Relaxed structures from a DFT study of Ge on C's site in SiC (P63mc)

They can include metastable forms and reference structures, such as a clean host or a free molecule. Learned potentials proposed many of the starting structures, and made any amorphous part.

A periodic cell (C47GeSi48), relaxed in r2SCAN:
96
Lattice="0 0 10.0772 9.2335 5.3309 0 0 10.6619 0" pbc="T T T"
Si 4.615 2.664 0.005
Si 0 5.333 0.005
Si 3.078 5.331 0
Si 4.618 7.995 0.005
Si 6.156 10.662 0
C 1.574 2.732 1.889
C 4.609 2.661 1.892
C 3.077 5.329 1.881
C 6.077 5.329 1.889
Ge 9.232 5.331 1.863
C 1.579 7.93 1.889
C 4.622 7.992 1.892
C 7.656 8.066 1.889
C 3.153 10.659 1.889
C 6.154 10.662 1.881
C 9.232 10.669 1.892
C 7.654 13.262 1.889
Si 3.074 1.775 2.528
Si 4.57 4.435 2.516
Si 1.553 4.483 2.516
Si 3.104 7.072 2.516
Si 6.155 7.107 2.527
Si 4.658 9.766 2.516
Si 7.676 9.815 2.516
Si 6.126 12.403 2.516
Si 9.232 12.44 2.528
Si 7.477 4.318 2.603
Si 9.23 7.355 2.603
Si 1.751 9.648 2.603
C 3.069 1.772 4.422
C 4.602 4.436 4.412
C 1.539 4.457 4.412
C -0.001 7.117 4.422
C 3.089 7.099 4.412
C 6.162 7.103 4.422
C 4.629 9.767 4.412
C 7.692 9.788 4.412
C 6.143 12.43 4.411
C 7.65 4.417 4.47
C 9.232 7.158 4.47
C 1.581 9.748 4.47
Si -0.001 0 5.008
Si 4.611 2.662 5.04
Si -0.001 5.338 5.04
Si 3.077 5.331 5.045
Si 4.622 7.993 5.041
Si 6.155 10.662 5.046
Si 1.546 2.689 5.056
Si 6.13 5.326 5.056
Si 1.556 7.978 5.056
Si 7.686 8.021 5.056
Si 3.102 10.656 5.056
Si 7.677 13.308 5.056
C -0.001 0 6.913
C 1.547 2.684 6.925
C 4.616 2.665 6.928
C 0 5.332 6.928
C 3.077 5.33 6.931
C 6.134 5.329 6.924
C 1.551 7.979 6.924
C 4.617 7.996 6.928
C 7.685 8.015 6.925
C 3.098 10.66 6.925
C 6.156 10.662 6.931
C 7.683 13.31 6.924
Si 1.568 0.905 7.513
Si 7.665 6.236 7.513
Si 0.001 8.852 7.513
Si 0 3.557 7.558
Si 3.084 3.558 7.564
Si 6.154 3.553 7.558
Si 1.54 6.212 7.564
Si 4.61 6.223 7.564
Si 3.081 8.884 7.558
Si 6.15 8.89 7.564
Si 7.695 11.543 7.564
Si 4.624 11.554 7.564
C 1.579 0.912 9.383
C 7.656 6.243 9.383
C 0.002 8.84 9.383
C 0.001 3.556 9.454
C 3.084 3.558 9.454
C 6.155 3.554 9.454
C 1.54 6.213 9.454
C 4.612 6.223 9.454
C 3.08 8.885 9.453
C 6.151 8.889 9.454
C 7.695 11.544 9.454
C 4.624 11.554 9.454
Si 0 0 9.787
Si 1.541 2.672 10.072
Si 6.149 5.33 10.072
Si 1.544 7.991 10.072
Si 7.692 8.004 10.072
Si 3.085 10.661 10.072
Si 7.69 13.322 10.072

A periodic cell (C47GeSi48, charge +2), relaxed in r2SCAN:
96
Lattice="0 0 10.0772 9.2335 5.3309 0 0 10.6619 0" pbc="T T T"
Si 4.617 2.669 0
Ge 9.178 5.313 1.816
C 1.585 2.726 1.884
C 4.614 2.665 1.889
C 0.003 5.338 1.889
C 6.076 5.33 1.883
C 3.061 5.357 1.875
C 1.519 8.009 1.876
C 4.622 7.998 1.888
C 7.691 7.981 1.877
C 6.157 10.635 1.875
C 3.14 10.678 1.883
C 7.649 13.256 1.883
Si 3.097 1.794 2.54
Si 4.571 4.443 2.525
Si 1.553 4.498 2.527
Si 3.111 7.101 2.532
Si 6.152 7.09 2.539
Si 4.667 9.758 2.528
Si 7.703 9.806 2.531
Si 6.131 12.398 2.524
Si 9.212 12.444 2.539
Si 7.455 14.959 2.627
Si 0.063 2.06 2.653
Si 1.816 9.68 2.656
C 3.075 1.78 4.425
C 4.599 4.442 4.411
C 1.538 4.456 4.412
C 3.082 7.109 4.411
C 6.157 7.103 4.422
C 4.625 9.77 4.412
C 7.694 9.78 4.411
C 6.143 12.429 4.411
C 9.227 12.446 4.422
C 0.009 1.821 4.47
C 7.646 4.417 4.476
C 1.578 9.764 4.468
Si 4.615 2.668 5.049
Si 9.216 5.325 5.031
Si 4.619 7.997 5.05
Si 9.232 10.666 5.049
Si 1.562 2.694 5.072
Si 3.074 5.333 5.051
Si 6.122 5.328 5.065
Si 1.542 7.97 5.061
Si 7.672 8.016 5.063
Si 3.112 10.675 5.071
Si 6.154 10.663 5.051
Si 7.672 13.303 5.065
C 0.001 0.003 6.917
C 1.549 2.688 6.929
C 4.618 2.669 6.93
C -0.001 5.332 6.929
C 3.075 5.336 6.931
C 6.13 5.33 6.926
C 1.55 7.987 6.921
C 4.616 7.998 6.929
C 7.689 8.014 6.923
C 3.101 10.664 6.928
C 6.158 10.66 6.931
C 7.68 13.31 6.925
Si 1.574 0.912 7.51
Si 7.658 6.236 7.505
Si 9.227 14.179 7.505
Si 0.002 3.561 7.557
Si 3.088 3.564 7.565
Si 6.153 3.554 7.558
Si 1.537 6.215 7.561
Si 4.607 6.226 7.564
Si 3.082 8.887 7.554
Si 6.149 8.889 7.562
Si 7.694 11.543 7.564
Si 4.63 11.559 7.565
C 1.586 0.918 9.38
C 7.654 6.241 9.378
C 9.231 14.172 9.377
C 0.005 3.56 9.453
C 3.086 3.565 9.456
C 6.156 3.556 9.452
C 1.539 6.224 9.454
C 4.612 6.226 9.453
C 3.084 8.89 9.451
C 6.158 8.885 9.454
C 7.695 11.544 9.454
C 4.628 11.556 9.456
Si 0.011 0.006 9.733
Si 1.543 8.006 10.045
Si 7.703 7.998 10.048
Si 1.546 2.68 10.057
Si 0 5.339 10.074
Si 3.078 5.341 10.067
Si 6.145 5.327 10.062
Si 4.622 7.996 10.072
Si 3.091 10.665 10.054
Si 6.16 10.659 10.066
Si 7.684 13.322 10.062

A periodic cell (C47GeSi48, charge +2, atomic moments summing to 1.3 μB), relaxed in r2SCAN:
96
Lattice="0 0 10.0772 9.2335 5.3309 0 0 10.6619 0" pbc="T T T"
Si 4.616 2.665 0.002
Si 0.001 5.337 0
Si 6.142 5.322 -0.001
Si 4.623 7.994 -0.001
Si 7.68 13.319 0
Ge 9.197 5.313 1.848
C 1.582 2.726 1.878
C 4.611 2.662 1.891
C 3.069 5.336 1.875
C 6.073 5.332 1.89
C 1.554 7.947 1.88
C 4.619 7.993 1.889
C 7.659 8.036 1.879
C 3.146 10.669 1.878
C 6.151 10.651 1.875
C 9.232 10.666 1.889
C 7.652 13.252 1.891
Si 3.086 1.783 2.533
Si 4.566 4.434 2.527
Si 1.55 4.494 2.523
Si 3.112 7.077 2.527
Si 6.147 7.099 2.537
Si 4.665 9.756 2.523
Si 7.684 9.819 2.526
Si 6.122 12.397 2.527
Si 9.22 12.434 2.538
Si 0.018 2.093 2.613
Si 1.819 9.629 2.617
Si 7.431 14.948 2.637
C 3.072 1.774 4.419
C 4.599 4.436 4.416
C 1.535 4.452 4.409
C 3.081 7.101 4.413
C 6.153 7.101 4.425
C 4.622 9.767 4.41
C 7.689 9.781 4.412
C 6.141 12.428 4.416
C 9.225 12.441 4.426
C 7.647 4.415 4.489
C 9.232 7.139 4.453
C 1.564 9.757 4.455
Si 4.613 2.664 5.047
Si 9.22 5.324 5.019
Si 4.614 7.994 5.046
Si 9.23 10.661 5.046
Si 1.559 2.688 5.053
Si 3.073 5.329 5.05
Si 6.119 5.329 5.067
Si 1.541 7.966 5.055
Si 7.67 8.015 5.053
Si 3.107 10.669 5.054
Si 6.151 10.66 5.05
Si 7.674 13.297 5.068
C 0.002 0.002 6.922
C 1.546 2.685 6.922
C 4.617 2.666 6.929
C -0.001 5.331 6.928
C 3.077 5.333 6.931
C 6.134 5.329 6.939
C 1.548 7.986 6.929
C 4.616 7.996 6.928
C 7.691 8.009 6.927
C 3.099 10.658 6.923
C 6.157 10.66 6.931
C 7.682 13.309 6.94
Si 1.579 0.912 7.495
Si 7.666 6.235 7.506
Si 9.232 14.183 7.507
Si 0.002 3.56 7.554
Si 3.09 3.563 7.561
Si 6.151 3.551 7.566
Si 1.539 6.209 7.562
Si 4.606 6.226 7.567
Si 3.084 8.883 7.554
Si 6.147 8.89 7.561
Si 7.695 11.537 7.568
Si 4.631 11.556 7.561
C 1.598 0.923 9.384
C 7.663 6.242 9.412
C 0.003 8.847 9.414
C 0.004 3.559 9.451
C 3.089 3.562 9.451
C 6.157 3.554 9.459
C 1.541 6.217 9.452
C 4.616 6.224 9.456
C 3.085 8.886 9.451
C 6.154 8.888 9.451
C 7.698 11.547 9.456
C 4.629 11.556 9.451
Si 0.03 0.018 9.676
Si 1.549 2.69 10.058
Si 3.081 5.335 10.069
Si 1.557 7.988 10.06
Si 7.696 8.017 10.059
Si 3.102 10.659 10.058
Si 6.159 10.663 10.069

A periodic cell (C47GeSi48, charge +4), relaxed in r2SCAN:
96
Lattice="0 0 10.0772 9.2335 5.3309 0 0 10.6619 0" pbc="T T T"
Si 4.611 2.665 0.006
Si 6.121 5.311 0.005
Si 4.627 7.993 0.001
Si 9.232 10.675 0.003
Si 7.658 13.309 0.007
Ge 9.164 5.31 1.791
C 1.585 2.728 1.881
C 4.608 2.663 1.896
C 3.057 5.348 1.879
C 6.058 5.331 1.895
C 1.526 7.98 1.882
C 4.616 7.995 1.894
C 7.67 8.002 1.88
C 6.151 10.637 1.879
C 3.142 10.675 1.88
C 9.231 10.667 1.894
C 7.639 13.242 1.896
Si 3.095 1.792 2.544
Si 4.559 4.436 2.539
Si 1.549 4.504 2.535
Si 3.119 7.084 2.544
Si 6.142 7.093 2.548
Si 4.673 9.751 2.537
Si 7.693 9.822 2.543
Si 6.117 12.392 2.538
Si 9.208 12.434 2.548
Si 0.042 2.109 2.611
Si 1.844 9.641 2.616
Si 7.421 14.941 2.619
C 0.002 1.797 4.437
C 3.076 1.779 4.425
C 4.598 4.44 4.424
C 1.533 4.452 4.416
C 3.074 7.106 4.421
C 6.147 7.103 4.43
C 1.552 9.769 4.437
C 4.618 9.768 4.417
C 7.689 9.777 4.421
C 6.142 12.427 4.424
C 9.221 12.438 4.431
C 7.656 4.421 4.477
Si 9.213 5.325 5.028
Si 1.568 2.69 5.056
Si 4.615 2.667 5.057
Si 3.07 5.329 5.06
Si 6.117 5.333 5.067
Si 1.529 7.962 5.056
Si 4.609 7.996 5.058
Si 7.659 8.011 5.054
Si 3.109 10.68 5.056
Si 6.147 10.661 5.061
Si 9.228 10.66 5.058
Si 7.673 13.296 5.068
C 1.545 2.687 6.927
C 4.617 2.668 6.934
C 3.076 5.337 6.935
C 6.138 5.329 6.947
C 1.545 7.993 6.938
C 4.616 7.998 6.934
C 7.694 8.006 6.935
C 3.096 10.659 6.926
C 6.157 10.661 6.935
C 9.232 10.663 6.935
C 7.681 13.314 6.949
C 0.005 0.004 6.952
Si 1.596 0.924 7.49
Si 7.655 6.241 7.497
Si 9.229 14.172 7.498
Si 0.004 3.567 7.558
Si 3.093 3.568 7.565
Si 6.146 3.55 7.571
Si 1.538 6.205 7.566
Si 4.602 6.229 7.571
Si 3.088 8.884 7.559
Si 6.143 8.894 7.565
Si 7.693 11.535 7.572
Si 4.634 11.559 7.566
C 1.598 0.925 9.411
Si 0.037 0.023 9.517
C 0.005 3.563 9.455
C 3.087 3.566 9.454
C 6.151 3.553 9.463
C 1.538 6.221 9.456
C 4.614 6.226 9.457
C 7.669 6.233 9.462
C 3.085 8.887 9.456
C 6.156 8.886 9.454
C 7.697 11.547 9.459
C 4.63 11.555 9.454
C 9.231 14.19 9.463
Si 1.55 2.708 10.06
Si 3.079 5.339 10.07
Si 1.569 7.985 10.061
Si 7.699 8.033 10.061
Si 3.117 10.654 10.059
Si 6.16 10.661 10.07

A periodic cell (C47GeSi48, charge +4, atomic moments summing to 1.3 μB), relaxed in r2SCAN:
96
Lattice="0 0 10.0772 9.2335 5.3309 0 0 10.6619 0" pbc="T T T"
Ge 9.217 5.331 1.791
C 1.569 2.705 1.884
C 4.612 2.663 1.889
C 0.001 5.335 1.889
C 3.068 5.341 1.872
C 6.105 5.341 1.876
C 1.536 7.97 1.876
C 4.619 7.997 1.887
C 7.667 8.011 1.876
C 6.154 10.649 1.872
C 3.119 10.671 1.882
C 7.674 13.277 1.878
Si 3.092 1.788 2.548
Si 4.572 4.431 2.533
Si 1.551 4.498 2.533
Si 3.124 7.08 2.537
Si 6.147 7.108 2.546
Si 4.671 9.754 2.534
Si 7.694 9.825 2.536
Si 6.122 12.404 2.533
Si 9.227 12.429 2.546
Si 7.407 14.935 2.64
Si 0.016 2.112 2.652
Si 1.837 9.616 2.65
C 3.076 1.777 4.427
C 4.607 4.441 4.412
C 1.539 4.45 4.414
C 3.082 7.104 4.413
C 6.152 7.108 4.424
C 4.622 9.771 4.414
C 7.692 9.781 4.413
C 6.148 12.433 4.412
C 9.23 12.437 4.425
C 0 1.812 4.461
C 7.663 4.425 4.457
C 1.566 9.759 4.457
Si 9.228 5.33 5.039
Si 1.566 2.69 5.069
Si 4.616 2.667 5.055
Si 3.074 5.329 5.056
Si 6.118 5.343 5.064
Si 1.54 7.957 5.064
Si 4.612 7.998 5.055
Si 7.661 8.02 5.065
Si 3.111 10.676 5.068
Si 6.151 10.662 5.056
Si 9.232 10.658 5.055
Si 7.685 13.289 5.065
C 0 -0.001 6.934
C 1.545 2.682 6.933
C 4.617 2.666 6.93
C -0.001 5.33 6.931
C 3.077 5.331 6.931
C 6.138 5.328 6.93
C 1.55 7.985 6.929
C 4.616 7.997 6.93
C 7.69 8.011 6.93
C 3.095 10.659 6.932
C 6.156 10.661 6.931
C 7.682 13.313 6.93
Si 1.579 0.912 7.503
Si 7.654 6.241 7.499
Si 9.231 14.168 7.498
Si 6.148 3.549 7.557
Si 0.001 3.563 7.557
Si 3.089 3.561 7.565
Si 1.538 6.204 7.562
Si 4.604 6.225 7.562
Si 3.086 8.881 7.556
Si 6.143 8.892 7.562
Si 7.693 11.536 7.562
Si 4.629 11.557 7.565
C 1.582 0.912 9.414
C 7.654 6.241 9.409
C 9.232 14.165 9.406
C 0.001 3.56 9.452
C 3.083 3.557 9.455
C 6.152 3.551 9.451
C 1.54 6.215 9.452
C 4.612 6.222 9.451
C 3.083 8.882 9.451
C 6.153 8.886 9.451
C 7.694 11.544 9.453
C 4.622 11.552 9.454
Si 0.002 10.658 9.605
Si 1.561 7.986 10.049
Si 1.54 2.693 10.058
Si 4.613 2.663 10.074
Si 0 5.339 10.072
Si 3.079 5.334 10.062
Si 6.133 5.318 10.053
Si 4.625 7.992 10.071
Si 7.697 8.021 10.05
Si 3.102 10.648 10.056
Si 6.158 10.66 10.062
Si 7.672 13.313 10.055

A periodic cell (C47GeSi48, charge +1, atomic moments summing to 0.6 μB), relaxed in r2SCAN:
96
Lattice="0 0 10.0772 9.2335 5.3309 0 0 10.6619 0" pbc="T T T"
Si 4.616 2.666 0.002
Si -0.001 5.334 0.001
Si 4.62 7.994 0
Ge 9.201 5.322 1.84
C 1.581 2.728 1.885
C 4.611 2.663 1.891
C 0 5.336 1.891
C 3.068 5.343 1.877
C 6.078 5.33 1.886
C 1.549 7.968 1.882
C 4.621 7.994 1.89
C 7.674 8.022 1.883
C 6.154 10.647 1.877
C 3.144 10.668 1.884
C 7.651 13.256 1.887
Si 3.086 1.784 2.535
Si 4.57 4.439 2.52
Si 1.553 4.489 2.521
Si 3.104 7.087 2.522
Si 6.152 7.099 2.534
Si 4.661 9.761 2.522
Si 7.688 9.805 2.522
Si 6.127 12.398 2.52
Si 9.221 12.438 2.533
Si 0.035 2.045 2.631
Si 1.789 9.663 2.633
Si 7.461 14.963 2.619
C 3.072 1.775 4.424
C 4.601 4.438 4.411
C 1.538 4.455 4.411
C 3.084 7.104 4.41
C 6.159 7.103 4.423
C 4.625 9.768 4.411
C 7.693 9.783 4.41
C 6.143 12.428 4.411
C 9.229 12.444 4.422
C 0.004 1.823 4.471
C 7.647 4.415 4.475
C 1.578 9.755 4.468
Si 4.613 2.664 5.045
Si -0.001 5.334 5.046
Si 3.076 5.332 5.047
Si 9.223 5.328 5.022
Si 4.619 7.995 5.046
Si 6.154 10.661 5.047
Si 1.555 2.691 5.065
Si 6.125 5.327 5.061
Si 1.548 7.972 5.059
Si 7.679 8.018 5.059
Si 3.106 10.666 5.064
Si 7.675 13.303 5.061
C 1.549 2.685 6.928
C 4.617 2.666 6.93
C 0 5.331 6.93
C 3.077 5.332 6.93
C 6.133 5.329 6.926
C 9.231 5.33 6.916
C 1.55 7.98 6.923
C 4.616 7.997 6.929
C 7.686 8.014 6.924
C 3.099 10.661 6.927
C 6.156 10.661 6.93
C 7.681 13.308 6.926
Si 1.57 0.907 7.51
Si 7.662 6.236 7.51
Si 9.231 14.178 7.509
Si 0.001 3.557 7.557
Si 3.087 3.561 7.565
Si 6.154 3.553 7.559
Si 1.54 6.211 7.563
Si 4.609 6.224 7.564
Si 3.081 8.884 7.555
Si 6.149 8.89 7.563
Si 7.694 11.541 7.564
Si 4.627 11.555 7.564
C 1.583 0.914 9.38
C 7.655 6.241 9.383
C -0.001 8.838 9.381
C 0.003 3.557 9.453
C 3.085 3.559 9.455
C 6.156 3.554 9.454
C 1.539 6.216 9.454
C 4.612 6.223 9.454
C 3.082 8.885 9.452
C 6.154 8.886 9.454
C 7.695 11.543 9.454
C 4.624 11.554 9.455
Si 0.006 10.662 9.754
Si 1.543 2.675 10.062
Si 3.078 5.334 10.07
Si 6.146 5.327 10.067
Si 1.543 7.996 10.057
Si 7.697 8.001 10.059
Si 3.087 10.661 10.06
Si 6.157 10.66 10.07
Si 7.686 13.32 10.067

A periodic cell (C47GeSi48, charge +3, atomic moments summing to 1.9 μB), relaxed in r2SCAN:
96
Lattice="0 0 10.0772 9.2335 5.3309 0 0 10.6619 0" pbc="T T T"
Ge 0.008 0.008 1.822
C 1.57 2.712 1.885
C 4.611 2.665 1.889
C 0.001 5.337 1.888
C 3.075 5.334 1.873
C 6.099 5.346 1.878
C 1.561 7.941 1.88
C 4.62 7.998 1.888
C 7.654 8.047 1.88
C 3.132 10.67 1.884
C 6.155 10.663 1.873
C 7.677 13.278 1.879
Si 3.084 1.783 2.542
Si 4.57 4.431 2.529
Si 1.551 4.495 2.528
Si 0.001 7.1 2.54
Si 3.119 7.074 2.529
Si 6.147 7.117 2.54
Si 4.668 9.761 2.529
Si 7.684 9.829 2.529
Si 6.12 12.408 2.529
Si 7.397 4.275 2.636
Si 9.228 7.445 2.64
Si 1.828 9.604 2.639
C 3.076 1.779 4.426
C 4.608 4.441 4.412
C 1.54 4.453 4.413
C 0.001 7.109 4.423
C 3.085 7.103 4.413
C 6.155 7.112 4.423
C 4.624 9.774 4.414
C 7.692 9.786 4.413
C 6.148 12.436 4.412
C 7.664 4.428 4.46
C 9.231 7.146 4.468
C 1.568 9.757 4.467
Si 0.001 0.003 5.031
Si 0.001 5.331 5.049
Si 4.614 8.001 5.049
Si 1.564 2.692 5.063
Si 4.618 2.669 5.051
Si 3.077 5.333 5.052
Si 6.12 5.347 5.059
Si 1.548 7.963 5.061
Si 7.667 8.025 5.062
Si 3.111 10.674 5.063
Si 6.155 10.665 5.052
Si 7.688 13.293 5.059
C 0 0.002 6.933
C 1.545 2.685 6.934
C 4.618 2.668 6.93
C 0.001 5.333 6.929
C 3.079 5.333 6.93
C 6.139 5.33 6.929
C 1.552 7.984 6.931
C 4.617 7.999 6.929
C 7.689 8.017 6.931
C 3.097 10.66 6.933
C 6.156 10.665 6.931
C 7.683 13.317 6.929
Si 1.576 0.912 7.503
Si 7.659 6.245 7.499
Si 0.002 8.844 7.499
Si 0.001 3.565 7.559
Si 3.091 3.564 7.564
Si 6.15 3.553 7.558
Si 1.541 6.207 7.563
Si 4.606 6.228 7.561
Si 3.086 8.883 7.558
Si 6.144 8.895 7.563
Si 7.695 11.54 7.562
Si 4.63 11.56 7.564
C 1.582 0.915 9.414
C 7.652 6.246 9.407
C 0.001 8.837 9.406
C 0.001 3.562 9.453
C 3.083 3.559 9.454
C 6.152 3.554 9.452
C 1.54 6.216 9.452
C 4.613 6.224 9.451
C 3.083 8.885 9.453
C 6.152 8.891 9.452
C 7.695 11.548 9.452
C 4.622 11.555 9.454
Si 9.23 5.33 9.628
Si 1.539 2.692 10.064
Si 4.612 2.665 10.076
Si 0 5.34 10.074
Si 3.079 5.334 10.065
Si 6.136 5.323 10.057
Si 1.56 7.986 10.059
Si 4.623 7.995 10.074
Si 7.694 8.023 10.059
Si 3.1 10.652 10.064
Si 6.157 10.665 10.065
Si 7.676 13.318 10.058

A periodic cell (C47GeSi48), relaxed in r2SCAN:
96
Lattice="0 0 10.0772 9.2335 5.3309 0 0 10.6619 0" pbc="T T T"
Si 4.63 2.673 0.005
Si 0.001 5.323 0.002
Si 3.092 5.337 0.005
Si 6.164 5.335 0.001
Si 1.539 7.982 0.004
Si 4.606 8.004 0.004
Si 3.073 10.665 0.001
Si 6.144 10.668 0.004
Si 7.697 13.313 0.004
C 1.578 2.687 1.815
C 7.657 8.018 1.813
C 0 10.617 1.813
C 4.627 2.671 1.887
C 0 5.321 1.893
C 3.088 5.335 1.887
C 6.164 5.335 1.893
C 1.539 7.984 1.887
C 4.607 8.002 1.886
C 3.07 10.665 1.893
C 6.146 10.667 1.886
C 7.695 13.315 1.887
Si 9.232 7.107 2.245
Si 3.084 1.786 2.511
Si 1.551 4.442 2.511
Si 4.623 4.445 2.52
Si -0.001 7.098 2.52
Si 3.077 7.107 2.521
Si 6.148 7.118 2.51
Si 1.532 9.76 2.511
Si 4.609 9.777 2.52
Si 7.681 9.773 2.511
Si 6.155 12.438 2.521
Si 7.7 15.092 2.511
Ge 0.001 1.777 4.413
C 4.627 4.448 4.413
C 1.585 4.503 4.411
C 0 7.096 4.413
C 3.078 7.107 4.409
C 6.08 7.118 4.411
C 1.569 9.701 4.411
C 4.607 9.779 4.413
C 7.647 9.835 4.411
C 3.154 12.447 4.411
C 6.156 12.439 4.409
C 7.666 15.034 4.411
Si 0 5.324 5.034
Si 6.162 5.334 5.034
Si 3.11 5.364 5.036
Si 1.552 7.952 5.036
Si 4.574 8.008 5.036
Si 3.073 10.664 5.034
Si 6.124 10.694 5.036
Si 4.662 13.338 5.036
Si 7.683 13.284 5.036
Si 1.758 2.791 5.131
Si 7.478 8.123 5.13
Si 0.002 10.41 5.13
C 4.631 2.674 6.926
C 0.001 5.327 6.921
C 3.093 5.338 6.926
C 6.16 5.332 6.921
C 1.539 7.98 6.925
C 4.604 8.005 6.926
C 3.076 10.663 6.92
C 6.142 10.669 6.925
C 7.696 13.311 6.926
C 1.586 2.691 6.99
C 7.651 8.022 6.99
C 0.001 10.609 6.99
Si 0.003 3.561 7.556
Si 3.118 3.576 7.587
Si 1.547 6.209 7.559
Si 4.625 6.23 7.559
Si 7.691 6.216 7.556
Si 0.002 8.841 7.587
Si 3.067 8.885 7.559
Si 6.12 8.907 7.587
Si 1.547 11.547 7.556
Si 7.69 11.539 7.559
Si 4.612 11.561 7.559
Si 6.17 14.216 7.559
C 0.003 3.555 9.443
C 7.697 6.219 9.442
C 1.542 11.55 9.442
C 3.115 3.574 9.453
C 1.546 6.208 9.454
C 4.627 6.229 9.454
C 0.003 8.844 9.453
C 3.068 8.887 9.454
C 6.123 8.906 9.452
C 7.693 11.54 9.454
C 4.612 11.56 9.454
C 6.17 14.218 9.454
Si 1.569 2.682 10.031
Si 7.668 8.013 10.03
Si 0.002 10.628 10.03

A periodic cell (C47GeSi48, charge +2, atomic moments summing to 1.3 μB), relaxed in r2SCAN:
96
Lattice="0 0 10.0772 9.2335 5.3309 0 0 10.6619 0" pbc="T T T"
Si 6.16 5.332 0.002
Si 1.543 7.984 0.005
Si 4.607 8.001 0.005
Si 6.148 10.671 0.004
Si 7.694 13.315 0.006
C 1.596 2.698 1.799
C 7.668 8.019 1.827
C 0.006 10.628 1.83
C 4.631 2.673 1.881
C 0.003 5.327 1.892
C 3.093 5.339 1.881
C 6.166 5.336 1.895
C 1.542 7.989 1.889
C 4.615 8.002 1.888
C 3.076 10.665 1.892
C 6.151 10.667 1.888
C 7.699 13.321 1.889
Si 0.032 1.797 2.193
Si 4.625 4.446 2.51
Si 1.556 4.453 2.488
Si 0.002 7.104 2.515
Si 3.081 7.112 2.509
Si 6.151 7.115 2.502
Si 1.542 9.764 2.502
Si 4.615 9.776 2.514
Si 7.688 9.78 2.5
Si 3.095 12.447 2.487
Si 6.16 12.439 2.509
Si 7.699 15.096 2.504
C 4.62 4.444 4.407
C 1.563 4.487 4.398
C 3.074 7.113 4.402
C 6.1 7.107 4.409
Ge 9.218 7.093 4.38
C 1.557 9.735 4.409
C 4.609 9.774 4.411
C 7.671 9.806 4.408
C 3.128 12.436 4.397
C 6.157 12.43 4.402
C 9.23 12.43 4.412
C 7.666 15.052 4.41
Si 6.147 5.324 5.048
Si 3.111 5.364 5.04
Si 1.54 7.951 5.048
Si 4.569 8.01 5.046
Si 3.079 10.658 5.047
Si 6.117 10.685 5.048
Si 9.232 10.665 5.047
Si 4.662 13.339 5.04
Si 7.683 13.278 5.046
Si 1.815 2.825 5.144
Si 7.427 8.135 5.177
Si 9.219 15.693 5.18
C 3.084 5.337 6.918
C 6.152 5.328 6.924
C 1.536 7.985 6.928
C 4.605 8 6.927
C 3.078 10.659 6.923
C 6.146 10.663 6.927
C 9.232 10.662 6.923
C 4.625 13.328 6.918
C 7.693 13.312 6.928
C 1.558 2.675 6.964
C 7.655 8.013 6.997
C 9.23 15.944 7.001
Si 3.125 3.58 7.578
Si 1.543 6.211 7.565
Si 4.62 6.227 7.565
Si 7.676 6.206 7.573
Si 3.068 8.881 7.567
Si 6.11 8.908 7.599
Si 9.228 8.903 7.563
Si 1.553 11.533 7.564
Si 7.688 11.541 7.567
Si 4.613 11.556 7.564
Si 6.165 14.212 7.565
Si 9.231 14.161 7.602
C 0.005 3.557 9.442
C 3.111 3.572 9.437
C 1.544 11.551 9.442
C 1.544 6.212 9.454
C 4.626 6.227 9.454
C 7.696 6.219 9.45
C 0.002 8.85 9.463
C 3.071 8.886 9.456
C 6.128 8.902 9.46
C 7.693 11.543 9.456
C 4.614 11.557 9.453
C 6.168 14.218 9.454
Si 1.574 2.685 10.014
Si 7.673 8.012 10.026
Si 0.003 10.634 10.028
Si 0.002 5.33 10.076
Si 3.09 5.34 10.073
Si 3.078 10.662 10.076
Si 4.631 13.332 10.073

A periodic cell (C47GeSi48, charge +4, atomic moments summing to 1.3 μB), relaxed in r2SCAN:
96
Lattice="0 0 10.0772 9.2335 5.3309 0 0 10.6619 0" pbc="T T T"
Si 0.004 5.337 -0.001
Si 3.089 5.345 0.003
Si 6.154 5.328 0.001
Si 1.549 7.985 0.001
Si 4.606 7.997 0.001
Si 6.152 10.675 0
Si 4.635 13.328 0.003
Si 7.691 13.315 0.002
C 1.577 2.686 1.842
C 7.659 8.015 1.838
C -0.001 10.619 1.838
C 0.003 5.327 1.891
C 3.088 5.336 1.885
C 6.16 5.332 1.894
C 1.539 7.989 1.883
C 4.612 8.002 1.884
C 3.077 10.664 1.89
C 6.151 10.663 1.883
C 4.628 13.332 1.885
C 7.698 13.318 1.884
Si 0.002 1.776 2.136
Si 4.621 4.444 2.511
Si 1.552 4.461 2.495
Si 0.003 7.105 2.51
Si 3.081 7.111 2.503
Si 6.138 7.108 2.495
Si 1.55 9.76 2.489
Si 4.617 9.776 2.509
Si 7.69 9.788 2.489
Si 3.101 12.439 2.494
Si 6.16 12.438 2.503
Si 7.687 15.086 2.496
Ge 0.005 1.777 4.393
C 4.622 4.446 4.407
C 1.561 4.487 4.403
C 3.076 7.117 4.397
C 6.111 7.105 4.402
C 1.558 9.752 4.398
C 4.61 9.774 4.408
C 7.686 9.799 4.399
C 3.124 12.434 4.402
C 6.159 12.429 4.396
C 9.23 12.433 4.408
C 7.668 15.061 4.403
Si 3.112 5.362 5.049
Si 4.658 13.343 5.05
Si 7.682 13.267 5.049
Si 0.003 5.338 5.054
Si 6.141 5.321 5.056
Si 1.537 7.939 5.054
Si 4.558 8.018 5.051
Si 3.083 10.662 5.054
Si 6.103 10.691 5.054
Si 1.834 2.84 5.176
Si 7.379 8.165 5.177
Si 9.218 15.638 5.176
C 0.003 5.335 6.924
C 3.087 5.339 6.924
C 6.154 5.328 6.925
C 1.541 7.99 6.925
C 4.609 8 6.925
C 3.084 10.66 6.924
C 6.153 10.664 6.925
C 4.629 13.329 6.924
C 7.695 13.317 6.924
C 1.567 2.68 6.985
C 7.682 8.006 6.974
C 0.003 10.641 6.976
Si 0.005 3.582 7.569
Si 3.132 3.584 7.595
Si 1.545 6.211 7.571
Si 4.621 6.227 7.57
Si 7.67 6.203 7.571
Si -0.001 8.823 7.594
Si 3.07 8.884 7.57
Si 6.103 8.914 7.593
Si 1.565 11.538 7.568
Si 7.691 11.543 7.57
Si 4.614 11.558 7.57
Si 6.165 14.214 7.57
C 0.003 3.557 9.448
C 7.693 6.217 9.448
C 1.544 11.549 9.448
C 3.106 3.569 9.46
C 1.544 6.214 9.453
C 4.624 6.225 9.454
C 0 8.857 9.455
C 3.073 8.886 9.453
C 6.133 8.897 9.455
C 7.695 11.543 9.453
C 4.616 11.555 9.453
C 6.165 14.216 9.454
Si 1.566 2.68 10.016
Si 7.675 8.009 10.013
Si 0.002 10.636 10.013
Si 3.086 10.66 10.076
